Relaxed point defects in Sr2Ca3PbPd2 (I-42m)

Each is one defect in a periodic cell, named by the atoms that it adds and removes. Nearby atoms may have rearranged, and its site needn't be the most stable one. Unless it was free, the lattice is the bulk crystal's, which may come from another functional.

One interstitial H atom (Ca6HPb2Pd4Sr4), relaxed in r2SCAN with the lattice free:
17
Lattice="-8.129 0 0 4.0645 4.0647 7.3505 16.2579 16.2584 14.7009" pbc="T T T"
Sr 1.349 1.392 1.589
Pd 3.076 3.119 3.587
Sr 2.759 5.456 5.719
Pb 0.022 4.13 7.33
H 4.086 4.13 7.33
Ca 1.378 6.838 9.049
Ca 6.795 9.55 9.049
Pd 9.161 9.204 10.938
Ca 4.086 8.194 11.005
Pd 5.096 11.249 11.072
Ca 10.859 10.903 12.96
Ca 13.571 13.615 12.96
Pb 8.151 12.259 14.68
Sr 14.953 14.996 16.29
Ca 12.215 16.323 18.355
Pd 15.27 17.333 18.422
Sr 13.542 19.061 20.42
